Relaxed point defects in C5H4O2N4 (P-1)

Each is one defect in a periodic cell, named by the atoms that it adds and removes. Nearby atoms may have rearranged, and its site needn't be the most stable one. Unless it was free, the lattice is the bulk crystal's, which may come from another functional.

Ge in place of one N atom (C40GeH32N31O16, charge -1), loosely relaxed in r2SCAN+rVV10:
120
Lattice="-5.779 7.8932 -0.0346 -2.1896 -2.4078 -10.9454 -8.8651 -7.5357 0.1986" pbc="T T T"
O -7.243 -2.342 -10.614
H -6.092 -0.724 -10.451
H -8.749 -7.045 -10.448
H -13.474 -0.604 -10.411
H -6.927 0.852 -10.437
H -5.191 0.779 -10.058
H -12.827 1.033 -10.062
C -6.146 0.253 -9.962
C -13.693 0.367 -9.968
O -15.085 -2.276 -9.935
Ge -7.74 -3.58 -9.597
N -9.922 0.073 -9.644
N -6.635 4.232 -9.566
N -11.566 -7.651 -9.547
C -2.856 -1.219 -9.407
O -5.963 3.205 -9.401
C -10.155 -1.018 -9.308
O -6.912 -4.931 -9.081
C -7.96 4.255 -9.075
C -9.556 -3.438 -8.951
C -3.033 -2.545 -8.988
C -10.397 -2.34 -8.903
C -6.453 0.039 -8.539
C -13.974 0.217 -8.529
N -8.517 3.178 -8.49
N -10.217 -4.5 -8.392
N -4.14 -3.015 -8.339
N -11.568 -2.761 -8.306
H -9.445 -5.898 -8.105
H -4.954 -2.405 -8.104
H -12.361 -2.133 -8.07
H -7.695 1.77 -8.131
C -11.418 -4.067 -8.001
C -9.71 3.573 -8.045
N -8.936 -6.795 -7.767
N -6.017 -0.984 -7.793
N -13.488 -0.756 -7.754
N -7.206 0.889 -7.792
H -12.486 -5.875 -7.732
H -10.621 1.73 -7.621
C -12.41 -4.887 -7.27
H -5.838 -4.76 -7.179
H -13.391 -4.415 -7.244
C -10.601 2.745 -7.217
C -6.505 -0.757 -6.556
C -8.918 -7.211 -6.472
O -2.774 -0.946 -6.509
C -13.926 -0.476 -6.51
C -7.257 0.408 -6.518
O -10.111 -0.752 -6.377
N -6.729 4.03 -6.256
H -12.072 -5.038 -6.239
H -10.205 2.703 -6.196
N -8.28 -3.684 -6.062
O -5.412 -2.538 -5.645
O -12.83 -2.234 -5.563
N -6.209 -1.603 -5.465
C -7.945 1.034 -5.471
C -9.587 -6.567 -5.423
N -13.616 -1.286 -5.401
N -3.316 -0.689 -5.419
C -7.324 4.579 -5.419
N -10.655 -0.491 -5.292
C -8.891 -3.13 -5.24
O -4.112 0.246 -5.237
O -11.433 0.458 -5.104
N -10.162 -6.043 -4.556
N -8.538 1.567 -4.622
H -4.812 3.003 -4.506
H -6.337 -4.682 -4.379
O -6.761 -1.355 -4.379
C -8.008 5.221 -4.381
C -3.005 -1.52 -4.32
O -14.154 -1.007 -4.311
C -9.591 -2.486 -4.212
C -10.361 -1.333 -4.194
H -3.535 2.347 -3.468
C -4.507 2.838 -3.467
H -10.822 2.592 -3.37
C -6.025 -4.83 -3.34
N -3.464 -1.268 -3.078
N -8.009 4.781 -3.091
N -10.827 -1.084 -2.953
H -4.43 3.819 -2.99
H -5.968 -3.845 -2.871
N -9.606 -2.928 -2.922
C -5.526 2.027 -2.767
H -4.594 0.075 -2.701
H -7.51 3.907 -2.743
C -7.027 -5.656 -2.637
H -9.095 -3.787 -2.581
H -11.85 0.282 -2.616
N -5.408 0.699 -2.509
N -12.653 0.919 -2.38
N -6.714 2.477 -2.37
N -8.235 -5.232 -2.262
C -2.977 -2.252 -2.316
C -10.352 -2.067 -2.185
C -6.558 0.27 -1.92
C -7.356 1.4 -1.862
C -13.813 0.464 -1.819
C -8.854 -6.314 -1.749
C -6.804 -1.058 -1.542
O -9.3 2.542 -1.541
O -10.819 -5.209 -1.415
C -14.028 -0.866 -1.434
N -8.691 1.471 -1.415
N -10.195 -6.27 -1.296
N -5.326 5.561 -1.313
N -7.016 -2.165 -1.247
O -1.794 0.224 -1.003
C -3.229 -2.419 -0.877
O -9.189 0.438 -0.93
H -4.123 -3.031 -0.722
C -10.615 -2.233 -0.743
H -11.519 -2.833 -0.601
H -3.423 -1.443 -0.428
H -8.182 4.963 -0.412
H -10.781 -1.26 -0.283
H -9.786 -2.744 -0.249

Ge in place of one N atom (C40GeH32N31O16, charge +1), loosely relaxed in r2SCAN+rVV10:
120
Lattice="-5.779 7.8932 -0.0346 -2.1896 -2.4078 -10.9454 -8.8651 -7.5357 0.1986" pbc="T T T"
H -6.694 -0.756 -10.497
H -14.363 -0.043 -10.499
H -7.379 0.908 -10.507
H -5.623 0.651 -10.382
H -13.494 -1.578 -10.159
C -6.604 0.259 -10.094
O -15.604 -1.556 -10.031
O -6.812 -2.934 -9.824
C -14.287 -0.903 -9.832
Ge -7.916 -4.187 -9.73
N -9.783 -0.39 -9.6
N -12.065 -7.281 -9.506
O -7.427 -5.871 -9.506
N -15.771 -2.759 -9.366
C -3.295 -0.862 -9.396
O -14.854 -3.544 -9.237
C -10.055 -1.461 -9.237
C -8.185 4.638 -9.141
C -3.371 -2.217 -9.034
C -9.681 -3.929 -8.942
H -7.964 -6.28 -8.801
C -10.392 -2.76 -8.808
C -6.72 0.163 -8.625
N -8.687 3.49 -8.622
N -4.437 -2.783 -8.472
C -14.175 -0.544 -8.403
N -10.441 -4.901 -8.339
H -5.321 -2.226 -8.267
H -10.145 -5.889 -8.23
H -7.86 1.929 -8.19
H -11.074 2.02 -8.178
C -9.917 3.788 -8.231
N -11.564 -3.071 -8.146
C -11.581 -4.371 -7.857
H -12.344 -2.393 -7.875
N -6.212 -0.811 -7.868
N -7.386 1.065 -7.853
N -9.081 -7.417 -7.787
H -4.076 1.564 -7.847
N -13.531 -1.337 -7.544
C -10.844 2.88 -7.54
H -5.987 -4.495 -7.239
C -12.639 -5.067 -7.115
H -13.498 -4.411 -6.971
C -6.588 -0.527 -6.605
C -7.33 0.645 -6.554
H -10.373 2.499 -6.628
C -8.865 -7.591 -6.45
O -2.894 -0.893 -6.489
O -10.047 -0.685 -6.498
N -6.783 4.122 -6.353
N -8.266 -3.654 -6.26
C -13.829 -0.823 -6.342
H -12.259 -5.382 -6.138
O -5.5 -2.328 -5.731
C -9.436 -6.764 -5.464
N -6.254 -1.369 -5.513
C -7.979 1.284 -5.491
C -7.332 4.658 -5.477
C -8.817 -3.085 -5.405
N -3.337 -0.624 -5.358
N -10.559 -0.429 -5.396
O -12.562 -2.384 -5.28
N -13.409 -1.483 -5.17
O -11.365 0.494 -5.194
O -4.101 0.323 -5.114
N -9.957 -6.095 -4.665
N -8.55 1.804 -4.619
H -4.683 3.15 -4.468
H -6.238 -4.489 -4.423
O -6.745 -1.097 -4.403
C -7.951 5.298 -4.398
C -9.456 -2.419 -4.349
C -2.945 -1.445 -4.28
C -10.211 -1.255 -4.3
O -13.94 -1.15 -4.099
H -10.709 2.577 -3.588
H -3.365 2.49 -3.48
C -5.867 -4.775 -3.433
C -4.344 2.967 -3.443
N -9.461 -2.874 -3.061
N -10.66 -1.013 -3.051
N -7.861 4.871 -3.108
N -3.31 -1.183 -3.005
H -5.688 -3.852 -2.873
H -4.272 3.94 -2.948
C -5.335 2.129 -2.752
H -7.359 4.001 -2.789
C -6.882 -5.595 -2.743
H -8.967 -3.747 -2.733
H -11.715 0.335 -2.724
H -4.342 0.196 -2.648
N -12.515 0.978 -2.482
N -8.086 -5.165 -2.357
N -5.16 0.829 -2.44
N -6.567 2.54 -2.399
C -2.765 -2.16 -2.274
C -10.193 -2.015 -2.304
C -6.325 0.37 -1.883
C -13.672 0.536 -1.906
C -7.177 1.471 -1.884
C -8.711 -6.239 -1.832
O -10.665 -5.129 -1.466
O -9.173 2.528 -1.519
C -13.873 -0.77 -1.434
N -8.53 1.483 -1.426
N -10.034 -6.184 -1.331
C -6.454 -0.889 -1.337
N -5.163 5.699 -1.195
O -1.61 0.33 -0.974
O -8.964 0.414 -0.966
C -10.46 -2.213 -0.864
C -2.859 -2.339 -0.816
N -6.447 -1.912 -0.763
H -11.468 -2.62 -0.727
H -9.24 4.671 -0.614
H -9.753 -2.916 -0.422
H -7.638 5.377 -0.439
H -3.301 -1.458 -0.346
H -10.407 -1.254 -0.348

Ge in place of one N atom (C40GeH32N31O16, charge +3), loosely relaxed in r2SCAN+rVV10:
120
Lattice="-5.779 7.8932 -0.0346 -2.1896 -2.4078 -10.9454 -8.8651 -7.5357 0.1986" pbc="T T T"
H -5.931 -0.646 -10.541
H -13.414 -0.442 -10.5
H -6.741 0.961 -10.543
H -8.744 -6.924 -10.424
O -14.847 -2.2 -10.062
H -5.028 0.814 -10.112
C -6.007 0.322 -10.043
C -13.676 0.475 -9.974
H -12.806 1.141 -10.03
O -7.877 -2.269 -9.799
N -11.401 -7.517 -9.632
N -10.273 0.168 -9.621
C -2.664 -1.088 -9.492
N -15.266 -3.187 -9.433
C -10.488 -0.944 -9.351
O -14.598 -4.198 -9.191
C -7.738 4.385 -9.17
C -2.825 -2.426 -9.1
N -8.295 -3.016 -8.933
C -10.635 -2.28 -8.945
C -9.636 -3.228 -8.707
N -8.321 3.285 -8.656
C -6.334 0.134 -8.625
C -13.973 0.188 -8.559
N -3.971 -2.928 -8.539
N -11.743 -2.815 -8.39
H -4.806 -2.353 -8.316
H -7.505 1.989 -8.261
C -9.545 3.649 -8.294
H -12.603 -2.218 -8.221
H -5.688 -5.136 -8.149
O -7.445 -3.647 -8.148
H -9.455 -6.03 -8.046
N -10.111 -4.279 -7.994
N -6.012 -0.921 -7.885
N -7.037 1.073 -7.887
N -8.957 -6.888 -7.751
C -11.414 -4.026 -7.831
N -13.48 -0.808 -7.817
H -12.434 -5.862 -7.705
H -10.128 1.73 -7.664
C -10.515 2.747 -7.646
C -12.367 -4.917 -7.151
H -13.354 -4.46 -7.075
C -6.518 -0.65 -6.659
C -13.92 -0.59 -6.557
C -7.163 0.614 -6.637
H -10.667 3.049 -6.601
C -8.937 -7.351 -6.462
O -2.818 -0.987 -6.515
O -9.396 -1.719 -6.363
H -11.996 -5.159 -6.151
Ge -7.665 -4.129 -6.219
N -6.676 4.065 -6.25
O -6.184 -2.793 -5.906
O -12.692 -2.292 -5.666
C -9.078 -2.576 -5.552
N -6.564 -1.552 -5.637
O -11.204 0.446 -5.637
C -7.919 1.223 -5.621
N -13.497 -1.373 -5.451
C -9.564 -6.679 -5.405
N -3.382 -0.756 -5.43
C -7.292 4.574 -5.402
O -4.209 0.154 -5.253
N -10.656 -0.489 -5.146
N -8.592 1.672 -4.784
N -10.065 -6.04 -4.567
H -4.932 2.964 -4.556
O -7.012 -1.272 -4.523
C -8.02 5.183 -4.369
C -3.061 -1.585 -4.329
O -13.926 -1.055 -4.331
H -5.947 -5.152 -4.164
C -9.603 -2.371 -4.203
C -10.421 -1.178 -4.098
H -3.598 2.249 -3.627
C -4.557 2.758 -3.547
C -6.043 -4.898 -3.099
N -3.557 -1.359 -3.094
N -8.04 4.736 -3.079
H -6.281 -3.838 -2.989
N -9.496 -2.919 -3.033
H -4.43 3.721 -3.042
N -10.812 -1.04 -2.791
C -5.546 1.944 -2.813
H -4.594 -0.016 -2.746
H -10.853 2.788 -2.67
H -7.538 3.87 -2.734
C -7.09 -5.728 -2.482
N -5.391 0.627 -2.502
H -8.758 -4.402 -2.429
N -6.739 2.383 -2.408
C -3.059 -2.327 -2.32
H -11.928 0.242 -2.326
N -8.338 -5.337 -2.194
C -10.252 -2.075 -2.171
N -12.766 0.863 -2.197
C -6.534 0.195 -1.89
C -7.35 1.32 -1.85
C -9.033 -6.404 -1.708
C -13.97 0.403 -1.721
O -10.957 -5.229 -1.538
C -6.752 -1.122 -1.455
N -1.523 1.235 -1.512
O -9.268 2.463 -1.441
C -14.181 -0.935 -1.339
N -8.665 1.386 -1.346
N -5.445 5.49 -1.219
N -6.942 -2.217 -1.101
O -2.023 0.245 -0.962
C -3.355 -2.51 -0.884
H -4.323 -3.014 -0.781
O -9.144 0.363 -0.818
C -10.409 -2.348 -0.747
H -11.16 -3.14 -0.633
H -3.429 -1.534 -0.401
H -8.371 4.771 -0.433
H -9.473 -2.724 -0.322
H -10.756 -1.457 -0.224

Ge in place of one N atom (C40GeH32N31O16, atomic moments summing to 0.6 μB), loosely relaxed in r2SCAN+rVV10:
120
Lattice="-5.779 7.8932 -0.0346 -2.1896 -2.4078 -10.9454 -8.8651 -7.5357 0.1986" pbc="T T T"
H -9.075 -7.19 -10.491
H -13.514 -0.611 -10.544
H -6.495 -0.719 -10.353
H -7.054 0.992 -10.345
O -15.303 -2.35 -10.08
H -5.333 0.601 -10.116
C -14.175 0.044 -9.996
O -6.811 -2.614 -9.926
C -6.358 0.274 -9.913
N -11.67 -7.617 -9.616
H -7.42 -6.247 -9.575
Ge -7.799 -3.921 -9.642
N -9.735 -0.235 -9.626
N -6.853 4.2 -9.641
C -2.988 -1.176 -9.461
O -6.2 3.168 -9.45
O -6.94 -5.431 -9.336
C -10.022 -1.311 -9.282
C -8.155 4.28 -9.1
C -3.189 -2.488 -9.012
C -9.581 -3.775 -8.942
C -10.343 -2.622 -8.888
C -14.243 -0.049 -8.6
C -6.573 0.137 -8.46
N -8.734 3.244 -8.464
N -10.325 -4.796 -8.42
N -11.556 -2.971 -8.334
N -4.287 -2.89 -8.311
H -9.746 -6.131 -8.109
H -12.334 -2.317 -8.129
H -5.088 -2.247 -8.09
H -7.872 1.826 -8.082
C -11.508 -4.289 -8.048
C -9.895 3.703 -7.996
H -12.742 -5.995 -7.885
N -9.181 -7.064 -7.782
N -13.598 -0.963 -7.834
N -6.065 -0.828 -7.685
N -7.347 0.981 -7.727
H -10.947 1.93 -7.535
C -12.585 -5.041 -7.375
H -13.516 -4.475 -7.353
C -10.811 2.935 -7.133
H -5.999 -4.465 -7.002
C -13.933 -0.651 -6.576
C -8.987 -7.419 -6.493
O -2.853 -0.914 -6.52
C -6.546 -0.586 -6.451
O -10.123 -0.736 -6.436
C -7.353 0.546 -6.437
H -12.288 -5.269 -6.347
N -6.764 4.05 -6.34
N -8.279 -3.66 -6.141
H -10.369 2.845 -6.135
O -12.71 -2.344 -5.663
O -5.471 -2.364 -5.518
N -13.516 -1.422 -5.466
C -7.343 4.596 -5.489
C -9.547 -6.725 -5.408
N -3.325 -0.652 -5.401
C -8.054 1.171 -5.401
C -8.865 -3.105 -5.301
N -6.26 -1.422 -5.349
N -10.658 -0.481 -5.346
O -4.079 0.306 -5.168
O -11.462 0.445 -5.158
H -4.748 3.142 -4.553
N -10.046 -6.134 -4.538
N -8.649 1.691 -4.546
O -13.998 -1.137 -4.355
C -7.986 5.243 -4.428
C -9.545 -2.451 -4.264
C -2.968 -1.492 -4.323
O -6.824 -1.17 -4.266
H -6.246 -4.447 -4.242
C -10.33 -1.307 -4.243
H -3.398 2.477 -3.608
C -4.374 2.955 -3.54
H -10.758 2.536 -3.429
C -5.902 -4.793 -3.262
N -3.345 -1.223 -3.054
N -7.919 4.816 -3.135
N -9.543 -2.882 -2.968
N -10.792 -1.054 -3.002
H -4.287 3.925 -3.043
C -5.337 2.111 -2.809
H -7.404 3.957 -2.809
H -5.703 -3.903 -2.658
H -4.311 0.193 -2.682
H -11.834 0.296 -2.675
C -6.953 -5.614 -2.629
H -9.038 -3.741 -2.624
N -5.129 0.82 -2.467
N -12.625 0.945 -2.432
N -6.567 2.505 -2.442
C -2.819 -2.202 -2.313
N -8.153 -5.172 -2.248
C -10.304 -2.029 -2.232
C -6.272 0.347 -1.881
C -13.806 0.505 -1.902
C -7.141 1.431 -1.889
C -8.816 -6.254 -1.787
C -14.047 -0.834 -1.557
O -10.764 -5.12 -1.47
O -9.127 2.475 -1.479
N -5.358 5.589 -1.467
N -10.163 -6.196 -1.357
N -8.485 1.425 -1.417
C -6.381 -0.928 -1.345
O -1.79 0.299 -1.095
O -8.921 0.348 -0.977
C -2.92 -2.356 -0.854
C -10.584 -2.203 -0.792
N -6.384 -1.955 -0.783
H -11.558 -2.688 -0.662
H -9.324 4.677 -0.637
H -7.708 5.338 -0.469
H -3.335 -1.455 -0.398
H -9.831 -2.831 -0.311
H -10.634 -1.229 -0.305

Ge in place of one N atom (C40GeH32N31O16, charge +2, atomic moments summing to 0.8 μB), relaxed in r2SCAN+rVV10:
120
Lattice="-5.779 7.8932 -0.0346 -2.1896 -2.4078 -10.9454 -8.8651 -7.5357 0.1986" pbc="T T T"
H -5.852 -0.792 -10.506
H -13.37 -0.439 -10.473
H -6.858 0.692 -10.545
H -8.81 -7.014 -10.415
H -5.131 0.795 -10.186
O -14.915 -2.236 -10.094
C -6.028 0.181 -10.048
C -13.709 0.457 -9.954
H -12.901 1.197 -10.006
O -7.842 -2.379 -9.665
N -11.47 -7.623 -9.632
N -10.228 0.086 -9.595
N -15.31 -3.251 -9.495
C -2.728 -1.196 -9.497
O -14.622 -4.258 -9.286
C -10.445 -1.021 -9.31
C -7.776 4.284 -9.211
C -2.873 -2.537 -9.109
C -10.62 -2.357 -8.912
N -8.291 -3.127 -8.812
C -9.651 -3.326 -8.661
N -8.328 3.173 -8.685
C -6.3 0.019 -8.611
N -3.994 -3.054 -8.512
C -14.001 0.156 -8.54
N -11.759 -2.884 -8.404
H -4.821 -2.477 -8.257
H -7.463 1.852 -8.258
C -9.542 3.525 -8.276
H -12.611 -2.285 -8.248
H -11.445 2.59 -8.082
H -9.475 -6.052 -7.992
N -10.169 -4.38 -7.99
O -7.494 -3.778 -8.009
C -11.47 -4.106 -7.859
N -5.948 -1.013 -7.854
N -6.988 0.964 -7.877
H -12.535 -5.922 -7.804
N -13.507 -0.852 -7.817
N -8.987 -6.931 -7.724
H -10.061 1.616 -7.561
C -10.477 2.622 -7.576
C -12.453 -4.996 -7.22
H -13.43 -4.521 -7.141
O -9.103 -1.69 -6.575
C -13.953 -0.655 -6.557
C -6.413 -0.716 -6.618
C -7.073 0.531 -6.607
O -2.932 -1.036 -6.515
H -10.624 2.96 -6.545
C -8.971 -7.418 -6.446
N -6.758 4.051 -6.278
H -12.101 -5.275 -6.223
Ge -7.683 -4.148 -5.993
O -6.093 -2.847 -5.83
C -8.978 -2.493 -5.651
O -12.742 -2.378 -5.686
N -6.417 -1.6 -5.568
C -7.822 1.15 -5.594
N -13.543 -1.461 -5.463
C -9.611 -6.78 -5.377
N -3.414 -0.754 -5.402
C -7.363 4.555 -5.42
N -10.833 -0.225 -5.208
O -4.161 0.214 -5.191
O -11.576 0.741 -5.202
N -8.487 1.628 -4.766
H -4.964 3 -4.565
N -10.145 -6.197 -4.52
C -9.636 -2.166 -4.375
O -6.783 -1.269 -4.44
C -8.065 5.166 -4.371
C -3.09 -1.591 -4.31
O -13.988 -1.169 -4.34
C -10.482 -1.015 -4.226
H -11.35 2.83 -3.959
H -3.596 2.3 -3.679
C -4.553 2.805 -3.567
N -9.523 -2.751 -3.196
H -6.392 -3.665 -3.146
N -3.537 -1.341 -3.061
H -4.411 3.775 -3.08
N -8.044 4.734 -3.077
C -6.011 -4.676 -3.002
N -10.875 -0.917 -2.914
C -5.516 1.994 -2.796
H -4.546 0.048 -2.698
H -7.527 3.871 -2.738
C -7.079 -5.563 -2.52
H -8.767 -4.255 -2.509
N -5.341 0.688 -2.453
H -11.912 0.374 -2.435
N -6.713 2.423 -2.396
N -8.34 -5.188 -2.254
C -3.023 -2.309 -2.298
C -10.294 -1.955 -2.324
N -12.745 1.018 -2.27
H -10.988 3.246 -2.295
C -9.025 -6.274 -1.796
C -6.478 0.249 -1.831
C -13.952 0.541 -1.819
C -7.309 1.361 -1.819
O -10.968 -5.137 -1.583
C -14.17 -0.802 -1.456
N -10.381 -6.207 -1.403
C -6.67 -1.058 -1.357
O -9.237 2.496 -1.436
N -8.636 1.419 -1.338
N -5.457 5.622 -1.349
O -2.003 0.309 -1.095
N -6.826 -2.142 -0.958
C -10.458 -2.264 -0.897
H -11.286 -2.972 -0.781
C -3.252 -2.466 -0.846
O -9.12 0.39 -0.835
H -4.159 -3.055 -0.68
H -9.557 -2.732 -0.489
H -3.396 -1.484 -0.393
H -8.195 4.906 -0.408
H -10.708 -1.36 -0.344

Ru in place of one N atom (C40H32N31O16Ru, charge -1), loosely relaxed in r2SCAN+rVV10:
120
Lattice="-5.779 7.8932 -0.0346 -2.1896 -2.4078 -10.9454 -8.8651 -7.5357 0.1986" pbc="T T T"
O -7.296 -2.208 -10.623
H -13.688 -0.543 -10.477
H -6.028 -0.546 -10.467
H -8.712 -6.838 -10.394
H -6.845 1.036 -10.39
H -12.757 0.91 -10.112
O -15.136 -2.233 -10.019
C -13.726 0.422 -9.973
H -5.113 0.902 -10.015
C -6.082 0.402 -9.933
N -9.889 0.141 -9.675
N -11.606 -7.589 -9.561
N -6.649 4.304 -9.584
Ru -7.546 -3.48 -9.534
C -2.875 -1.154 -9.408
O -5.956 3.298 -9.382
C -10.106 -0.95 -9.321
C -7.96 4.326 -9.058
O -6.833 -4.89 -8.98
C -3.037 -2.478 -8.976
C -9.432 -3.332 -8.894
C -10.324 -2.267 -8.907
C -6.398 0.149 -8.517
C -13.986 0.245 -8.525
N -10.143 -4.379 -8.35
N -11.528 -2.712 -8.36
N -8.5 3.257 -8.442
N -4.13 -2.939 -8.295
H -9.731 -5.337 -8.165
H -12.343 -2.076 -8.155
H -7.668 1.851 -8.09
C -11.387 -3.985 -8.007
H -4.932 -2.314 -8.043
C -9.683 3.658 -7.978
N -8.959 -6.783 -7.758
H -12.457 -5.804 -7.827
N -5.953 -0.88 -7.788
N -13.465 -0.762 -7.799
N -7.177 0.968 -7.765
H -10.589 1.815 -7.5
C -12.368 -4.843 -7.311
H -13.34 -4.356 -7.261
C -10.547 2.835 -7.112
H -5.775 -4.656 -7.011
C -6.475 -0.696 -6.559
C -8.906 -7.256 -6.491
O -2.741 -1.008 -6.485
C -13.898 -0.523 -6.541
C -7.247 0.457 -6.505
O -10.013 -0.801 -6.382
H -12.027 -5.051 -6.292
N -6.687 3.96 -6.199
H -10.113 2.798 -6.108
N -8.208 -3.803 -5.98
O -5.416 -2.51 -5.678
O -12.78 -2.292 -5.637
N -6.214 -1.577 -5.492
N -13.575 -1.346 -5.458
C -7.954 1.044 -5.45
C -9.572 -6.649 -5.412
N -3.286 -0.741 -5.401
C -7.284 4.528 -5.376
N -10.6 -0.545 -5.317
C -8.853 -3.218 -5.208
O -4.072 0.204 -5.226
O -11.379 0.406 -5.153
N -8.555 1.547 -4.589
N -10.153 -6.143 -4.537
H -4.822 2.955 -4.488
H -6.347 -4.783 -4.413
O -6.795 -1.362 -4.414
O -14.103 -1.096 -4.35
C -7.987 5.171 -4.351
C -2.995 -1.578 -4.299
C -9.586 -2.556 -4.213
C -10.346 -1.396 -4.217
H -3.558 2.258 -3.462
C -4.522 2.764 -3.451
C -6.051 -4.91 -3.366
H -10.846 2.516 -3.373
N -3.484 -1.337 -3.065
N -8.01 4.727 -3.062
N -10.843 -1.138 -2.989
H -4.432 3.735 -2.956
H -6.009 -3.916 -2.914
N -9.645 -2.995 -2.923
H -4.67 -0.018 -2.774
C -5.556 1.955 -2.771
C -7.061 -5.727 -2.665
H -11.904 0.199 -2.674
H -7.508 3.859 -2.709
H -9.135 -3.849 -2.572
N -5.475 0.615 -2.564
N -12.703 0.84 -2.43
N -8.255 -5.29 -2.268
C -3.001 -2.32 -2.3
N -6.728 2.423 -2.343
C -10.398 -2.124 -2.208
C -6.637 0.199 -1.981
C -13.86 0.399 -1.857
C -7.394 1.351 -1.863
C -8.885 -6.368 -1.759
C -6.911 -1.13 -1.635
C -14.085 -0.927 -1.46
O -9.317 2.518 -1.523
O -10.832 -5.241 -1.4
N -7.116 -2.24 -1.358
N -8.728 1.437 -1.403
N -10.215 -6.306 -1.285
N -5.388 5.51 -1.314
O -1.82 0.198 -0.973
C -3.26 -2.496 -0.86
O -9.233 0.408 -0.921
C -10.691 -2.279 -0.77
H -4.289 -2.841 -0.706
H -11.623 -2.836 -0.641
H -3.153 -1.531 -0.363
H -8.364 4.666 -0.448
H -9.892 -2.829 -0.268
H -10.818 -1.299 -0.31

Ru in place of one N atom (C40H32N31O16Ru, charge +1), loosely relaxed in r2SCAN+rVV10:
120
Lattice="-5.779 7.8932 -0.0346 -2.1896 -2.4078 -10.9454 -8.8651 -7.5357 0.1986" pbc="T T T"
H -8.913 -6.908 -10.481
H -13.741 -0.536 -10.542
H -6.656 0.733 -10.491
H -5.652 -0.747 -10.384
H -12.95 0.995 -10.185
O -14.954 -2.362 -10.077
C -13.877 0.426 -10.051
H -4.945 0.831 -10.048
C -5.855 0.231 -9.943
N -10.484 0.053 -9.597
O -5.922 3.085 -9.627
N -11.381 -7.625 -9.547
N -15.399 -3.382 -9.525
C -2.637 -1.194 -9.399
C -10.673 -1.055 -9.287
O -7.322 -4.572 -9.163
O -7.979 -1.628 -9.22
C -7.827 4.232 -9.156
C -2.821 -2.521 -8.982
C -10.842 -2.39 -8.897
C -9.909 -3.407 -8.664
C -14.111 0.235 -8.607
N -8.428 3.164 -8.593
Ru -7.966 -3.157 -8.53
N -12.034 -2.914 -8.456
C -6.193 0.086 -8.514
N -3.926 -2.944 -8.296
H -12.846 -2.28 -8.281
H -7.544 1.765 -8.212
H -9.593 -5.94 -8.076
N -10.501 -4.474 -8.11
C -9.569 3.619 -8.08
C -11.803 -4.158 -7.98
H -4.667 -2.282 -7.977
H -12.838 -5.987 -7.852
N -13.633 -0.759 -7.855
N -9.01 -6.769 -7.797
N -7.023 0.922 -7.83
H -10.701 1.851 -7.78
N -5.735 -0.881 -7.71
H -4.895 2.964 -7.446
C -12.778 -5.034 -7.317
C -10.521 2.813 -7.289
H -5.683 -4.551 -7.108
C -14.005 -0.478 -6.587
C -8.955 -7.192 -6.501
N -8.299 -3.214 -6.55
O -10.106 -0.725 -6.494
C -6.298 -0.651 -6.508
C -7.11 0.478 -6.543
O -2.738 -0.88 -6.365
H -12.412 -5.267 -6.311
H -10.099 2.616 -6.297
N -6.804 4.038 -6.209
O -12.87 -2.237 -5.678
C -8.856 -2.945 -5.556
O -5.36 -2.506 -5.585
C -9.538 -6.466 -5.454
N -13.649 -1.291 -5.484
C -7.879 1.072 -5.532
N -6.105 -1.527 -5.411
N -10.644 -0.489 -5.4
N -3.254 -0.633 -5.261
C -7.355 4.579 -5.338
O -11.423 0.442 -5.177
O -4.025 0.317 -5.048
N -8.526 1.55 -4.69
N -10.032 -5.807 -4.63
H -6.261 -4.727 -4.4
C -9.507 -2.501 -4.417
O -6.713 -1.284 -4.356
O -14.138 -0.995 -4.381
H -4.86 3.024 -4.422
C -10.322 -1.367 -4.326
C -8.002 5.221 -4.274
C -2.959 -1.495 -4.182
C -5.975 -4.882 -3.354
H -3.529 2.388 -3.432
H -10.774 2.535 -3.375
C -4.511 2.857 -3.397
N -9.454 -2.991 -3.138
N -10.742 -1.175 -3.076
N -8.022 4.75 -2.995
H -5.916 -3.901 -2.875
N -3.412 -1.259 -2.933
H -4.447 3.836 -2.913
H -8.957 -3.88 -2.804
C -6.991 -5.709 -2.671
H -11.834 0.239 -2.659
C -5.493 2.023 -2.675
H -7.535 3.867 -2.671
H -4.492 0.102 -2.549
C -10.21 -2.181 -2.358
N -12.631 0.861 -2.423
N -8.196 -5.279 -2.298
N -5.308 0.722 -2.323
N -6.717 2.428 -2.329
C -2.958 -2.276 -2.198
C -13.795 0.415 -1.862
C -8.828 -6.357 -1.783
C -6.465 0.263 -1.75
C -7.318 1.359 -1.778
O -10.802 -5.263 -1.482
C -14.029 -0.918 -1.489
O -9.313 2.435 -1.527
N -8.682 1.384 -1.382
N -5.351 5.514 -1.37
N -10.16 -6.304 -1.304
C -6.65 -1.049 -1.29
C -10.45 -2.401 -0.922
N -6.796 -2.136 -0.896
O -1.735 0.221 -0.926
O -9.157 0.332 -0.919
H -11.376 -2.973 -0.8
C -3.211 -2.473 -0.757
H -4.153 -3.014 -0.619
H -9.634 -2.967 -0.468
H -10.58 -1.442 -0.422
H -3.299 -1.5 -0.274
H -8.193 4.838 -0.323
